Relaxed structures from a DFT study of As on Si's site next to interstitial O in SiC (P63mc); 4H polytype

They can include metastable forms, forms that only their symmetry keeps from distorting, and reference structures, such as a clean host or a free molecule. Many lattices were held, and may come from another functional. Learned potentials proposed many of the starting structures, and made any amorphous part.

A supercell with the defect (1 As, 48 C, 1 O and 47 Si atoms, charge +1), relaxed in r2SCAN:
97
Lattice="9.2337 5.3311 0 -9.2337 5.3311 0 0 5.3311 10.0772" pbc="T T T"
Si 0 0.007 0.002
Si 1.538 2.673 0.002
Si -6.157 5.331 0.016
Si -3.066 5.33 0.012
Si 0.005 5.337 0.006
Si -1.536 8.006 0.006
Si 1.532 7.998 0.005
Si 4.624 7.986 0.006
C 6.24 5.371 1.698
C 3.052 5.331 1.819
C -4.621 7.978 1.826
C -1.531 2.666 1.891
C 1.541 2.665 1.894
C -6.153 5.331 1.9
C -3.079 5.334 1.9
C 0.004 5.332 1.897
C -1.544 8.005 1.898
C 1.538 7.991 1.896
C 4.621 7.983 1.899
C 0.004 10.663 1.892
Si 4.663 4.464 2.089
Si 0.002 1.775 2.52
Si -4.614 4.435 2.521
Si -1.538 4.44 2.518
Si 1.541 4.437 2.489
Si -6.152 7.113 2.514
Si -3.084 7.119 2.515
Si -0.006 7.11 2.521
Si 3.081 7.093 2.488
Si 6.17 7.083 2.499
Si -1.549 9.79 2.5
Si 1.538 9.772 2.519
O -4.168 10.084 3.609
C -1.549 4.436 4.413
C 1.496 4.422 4.403
C -6.158 7.095 4.416
C -3.098 7.116 4.417
C -0.015 7.107 4.414
C 3.074 7.115 4.406
C 6.165 7.086 4.423
C -1.556 9.787 4.418
C 1.531 9.764 4.414
C 4.61 9.76 4.413
C 0.001 12.436 4.414
C -4.625 9.728 4.863
Si -3.086 5.327 5.033
Si -0.039 5.34 5.04
Si -7.701 7.967 5.047
Si -1.555 8.014 5.034
Si 1.506 8.005 5.044
Si 4.642 7.993 5.039
Si 7.699 7.992 5.043
Si 3.07 10.644 5.035
Si -0.008 10.661 5.041
Si -4.637 7.9 5.147
As 3 5.345 5.156
Si -3.026 10.688 5.172
C 0.007 5.333 6.918
C -1.542 8.011 6.916
C 1.532 7.993 6.926
C 4.617 7.985 6.92
C 0.003 10.667 6.928
C 3.076 10.657 6.92
C 6.158 10.662 6.918
C -1.525 13.328 6.927
C 1.542 13.332 6.929
C -4.62 7.973 7.001
C -3.027 10.687 7.03
C -6.186 10.671 7.052
Si -1.529 6.235 7.526
Si 3.073 8.881 7.543
Si 6.167 8.88 7.538
Si 1.535 11.55 7.547
Si 1.5 6.243 7.611
Si -6.164 8.854 7.61
Si -3.067 8.888 7.593
Si -0.005 8.897 7.559
Si 4.614 11.53 7.572
Si -4.586 11.56 7.594
Si -1.507 11.57 7.608
Si -0.001 14.224 7.561
C -1.499 6.247 9.393
C 3.074 8.881 9.431
C 6.163 8.881 9.419
C 4.617 11.542 9.442
C 1.527 11.564 9.432
C 1.536 6.229 9.48
C -6.157 8.883 9.483
C -3.072 8.882 9.477
C 0.004 8.897 9.454
C -4.615 11.535 9.46
C -1.524 11.563 9.488
C 0.002 14.226 9.456
Si 4.619 7.976 10.019
Si 3.053 10.671 10.013
Si 6.212 10.686 9.96
Si -1.527 7.999 10.075

A supercell with the defect (1 As, 48 C, 1 O and 47 Si atoms, charge +1), relaxed in HSE06:
97
Lattice="9.2337 5.3311 0 -9.2337 5.3311 0 0 5.3311 10.0772" pbc="T T T"
Si 0 0.007 0.002
Si 1.538 2.673 0.002
Si -6.157 5.33 0.016
Si -3.067 5.33 0.012
Si 0.005 5.337 0.007
Si -1.536 8.007 0.006
Si 1.532 7.998 0.005
Si 4.624 7.986 0.007
C 6.24 5.371 1.697
C 3.05 5.332 1.818
C -4.622 7.977 1.824
C -1.531 2.665 1.892
C 1.541 2.665 1.895
C -6.153 5.33 1.901
C -3.079 5.333 1.9
C 0.003 5.332 1.898
C -1.545 8.005 1.899
C 1.537 7.991 1.896
C 4.621 7.983 1.9
C 0.003 10.663 1.893
Si 4.662 4.464 2.086
Si 0.002 1.774 2.52
Si -4.615 4.435 2.521
Si -1.539 4.439 2.518
Si 1.541 4.437 2.489
Si -6.152 7.112 2.513
Si -3.085 7.118 2.515
Si -0.007 7.11 2.521
Si 3.081 7.093 2.488
Si 6.169 7.082 2.5
Si -1.551 9.79 2.501
Si 1.538 9.772 2.519
O -4.172 10.081 3.606
C -1.548 4.435 4.413
C 1.5 4.424 4.404
C -6.157 7.096 4.416
C -3.097 7.115 4.417
C -0.015 7.107 4.414
C 3.073 7.113 4.407
C 6.164 7.085 4.423
C -1.556 9.787 4.418
C 1.531 9.765 4.414
C 4.61 9.761 4.414
C 0.001 12.436 4.414
C -4.622 9.733 4.854
Si -3.086 5.327 5.033
Si -0.038 5.339 5.039
Si -7.701 7.968 5.046
Si -1.555 8.013 5.034
Si 1.506 8.005 5.044
Si 4.641 7.993 5.039
Si 7.698 7.991 5.042
Si 3.07 10.645 5.035
Si -0.008 10.661 5.041
Si -4.635 7.903 5.147
As 3.002 5.345 5.156
Si -3.025 10.688 5.177
C 0.007 5.333 6.917
C -1.542 8.011 6.916
C 1.532 7.993 6.927
C 4.617 7.985 6.92
C 0.003 10.667 6.928
C 3.076 10.657 6.92
C 6.158 10.662 6.918
C -1.525 13.328 6.927
C 1.542 13.333 6.929
C -4.62 7.974 7.002
C -6.185 10.671 7.048
C -3.026 10.687 7.033
Si -1.528 6.235 7.525
Si 3.073 8.881 7.543
Si 6.167 8.88 7.537
Si 1.535 11.551 7.547
Si 1.501 6.243 7.611
Si -6.164 8.855 7.61
Si -3.066 8.887 7.594
Si -0.004 8.897 7.56
Si 4.614 11.53 7.572
Si -4.587 11.559 7.594
Si -1.506 11.571 7.609
Si -0.001 14.224 7.561
C -1.498 6.247 9.392
C 3.074 8.882 9.431
C 6.163 8.881 9.419
C 4.617 11.542 9.442
C 1.526 11.565 9.432
C 1.536 6.228 9.481
C -6.157 8.883 9.484
C -3.072 8.882 9.478
C 0.004 8.897 9.455
C -4.616 11.534 9.46
C -1.524 11.564 9.49
C 0.002 14.226 9.457
Si 4.619 7.976 10.017
Si 3.053 10.671 10.012
Si 6.213 10.687 9.958
Si -1.527 7.999 10.076

A supercell with the defect (1 As, 48 C, 1 O and 47 Si atoms, charge +1), relaxed in PBEsol:
97
Lattice="9.2337 5.3311 0 -9.2337 5.3311 0 0 5.3311 10.0772" pbc="T T T"
Si -0.001 0.007 0.003
Si -1.527 2.667 -0.001
Si 1.537 2.673 0.003
Si -6.157 5.33 0.016
Si -3.066 5.329 0.012
Si 0.006 5.337 0.008
Si -1.536 8.007 0.008
Si 1.532 7.999 0.006
Si 4.624 7.985 0.007
C 6.244 5.373 1.695
C 3.047 5.332 1.82
C -4.623 7.974 1.827
C -1.532 2.665 1.892
C 1.54 2.664 1.895
C -6.153 5.329 1.902
C -3.08 5.333 1.901
C 0.002 5.332 1.899
C -1.545 8.006 1.9
C 1.537 7.991 1.896
C 4.621 7.982 1.901
C 0.003 10.662 1.893
Si 4.662 4.464 2.074
Si 0.001 1.774 2.52
Si -4.615 4.434 2.521
Si -1.539 4.439 2.518
Si 1.539 4.436 2.49
Si -6.153 7.111 2.515
Si -3.085 7.118 2.515
Si -0.007 7.11 2.521
Si 3.08 7.093 2.489
Si 6.17 7.081 2.502
Si -1.551 9.791 2.503
Si 1.537 9.772 2.519
O -4.158 10.093 3.606
C -1.55 4.435 4.413
C 1.494 4.421 4.401
C -6.16 7.093 4.415
C -3.096 7.115 4.415
C -0.015 7.106 4.414
C 3.073 7.116 4.405
C 6.166 7.086 4.423
C -1.555 9.787 4.417
C 1.53 9.764 4.413
C 4.61 9.761 4.413
C 0.001 12.435 4.414
C -4.622 9.728 4.853
Si -3.087 5.328 5.033
Si -0.039 5.339 5.039
Si -7.701 7.967 5.047
Si -1.554 8.014 5.033
Si 1.506 8.004 5.044
Si 4.641 7.993 5.038
Si 7.699 7.992 5.043
Si 3.069 10.643 5.035
Si -0.008 10.661 5.041
Si -4.637 7.898 5.145
As 2.999 5.345 5.155
Si -3.02 10.691 5.179
C 0.008 5.333 6.916
C -1.542 8.012 6.915
C 1.532 7.993 6.927
C 4.617 7.985 6.92
C 0.003 10.667 6.928
C 3.076 10.657 6.92
C 6.158 10.662 6.918
C -1.524 13.329 6.928
C 1.542 13.333 6.928
C -4.619 7.975 7.002
C -3.024 10.688 7.036
C -6.185 10.671 7.054
Si -1.527 6.236 7.522
Si 3.073 8.881 7.543
Si 6.166 8.879 7.536
Si 1.535 11.552 7.546
Si 1.499 6.244 7.613
Si -6.164 8.855 7.611
Si -3.067 8.888 7.593
Si -0.005 8.897 7.56
Si 4.614 11.53 7.571
Si -4.587 11.559 7.593
Si -1.503 11.573 7.611
Si -0.001 14.225 7.562
C -1.495 6.249 9.389
C 3.074 8.881 9.432
C 6.163 8.88 9.42
C 4.617 11.541 9.443
C 1.525 11.566 9.431
C 1.536 6.228 9.483
C -6.157 8.882 9.485
C -3.072 8.881 9.478
C 0.004 8.898 9.455
C -4.616 11.533 9.461
C -1.523 11.564 9.492
C 0.001 14.227 9.457
Si 4.619 7.976 10.017
Si 3.052 10.671 10.012
Si 6.214 10.687 9.953

A supercell with the defect (1 As, 48 C, 1 O and 47 Si atoms, charge +1), relaxed in RPBE:
97
Lattice="9.2337 5.3311 0 -9.2337 5.3311 0 0 5.3311 10.0772" pbc="T T T"
Si -0.001 0.007 0.003
Si -1.527 2.668 -0.001
Si 1.537 2.673 0.003
Si -6.157 5.33 0.016
Si -3.066 5.329 0.012
Si 0.006 5.337 0.007
Si -1.536 8.008 0.007
Si 1.531 7.999 0.006
Si 4.624 7.985 0.008
C 6.246 5.374 1.694
C 3.046 5.333 1.819
C -4.623 7.973 1.825
C -1.531 2.666 1.892
C 1.54 2.664 1.895
C -6.153 5.329 1.902
C -3.08 5.333 1.901
C 0.002 5.332 1.898
C -1.545 8.006 1.9
C 1.536 7.991 1.896
C 4.622 7.983 1.901
C 0.003 10.663 1.893
Si 4.661 4.463 2.07
Si 0.001 1.774 2.52
Si -4.615 4.435 2.521
Si -1.539 4.44 2.518
Si 1.538 4.436 2.489
Si -6.153 7.111 2.514
Si -3.085 7.118 2.515
Si -0.007 7.11 2.521
Si 3.08 7.094 2.487
Si 6.17 7.082 2.502
Si -1.55 9.791 2.503
Si 1.538 9.772 2.519
O -4.16 10.089 3.604
C -1.55 4.435 4.412
C 1.49 4.419 4.399
C -6.159 7.094 4.414
C -3.096 7.115 4.415
C -0.015 7.107 4.413
C 3.073 7.122 4.403
C 6.166 7.086 4.423
C -1.553 9.787 4.417
C 1.53 9.765 4.413
C 4.61 9.761 4.413
C 0.001 12.435 4.414
C -4.619 9.724 4.861
Si -3.087 5.328 5.032
Si -0.04 5.339 5.038
Si -7.701 7.966 5.046
Si -1.554 8.014 5.033
Si 1.506 8.005 5.044
Si 4.642 7.994 5.038
Si 7.699 7.992 5.042
Si 3.069 10.644 5.034
Si -0.008 10.661 5.041
Si -4.636 7.895 5.147
As 2.997 5.346 5.157
Si -3.019 10.691 5.179
C 0.008 5.333 6.916
C -1.542 8.012 6.915
C 1.532 7.993 6.927
C 4.617 7.985 6.92
C 0.003 10.667 6.928
C 3.076 10.657 6.92
C 6.159 10.662 6.918
C -1.524 13.329 6.927
C 1.542 13.333 6.928
C -4.619 7.974 7.004
C -3.024 10.687 7.037
C -6.185 10.671 7.062
Si -1.527 6.236 7.522
Si 3.073 8.881 7.542
Si 6.167 8.879 7.536
Si 1.535 11.551 7.546
Si 1.498 6.245 7.614
Si -6.164 8.854 7.613
Si -3.066 8.887 7.594
Si -0.005 8.897 7.56
Si 4.614 11.528 7.572
Si -4.586 11.56 7.595
Si -1.503 11.573 7.611
Si 0 14.225 7.562
C -1.495 6.249 9.389
C 3.074 8.881 9.431
C 6.163 8.88 9.419
C 4.616 11.541 9.443
C 1.525 11.566 9.43
C 1.535 6.229 9.484
C -6.157 8.882 9.487
C -3.072 8.881 9.479
C 0.004 8.898 9.454
C -4.615 11.533 9.461
C -1.524 11.564 9.492
C 0.001 14.227 9.456
Si 4.619 7.975 10.016
Si 3.051 10.671 10.011
Si 6.214 10.687 9.952
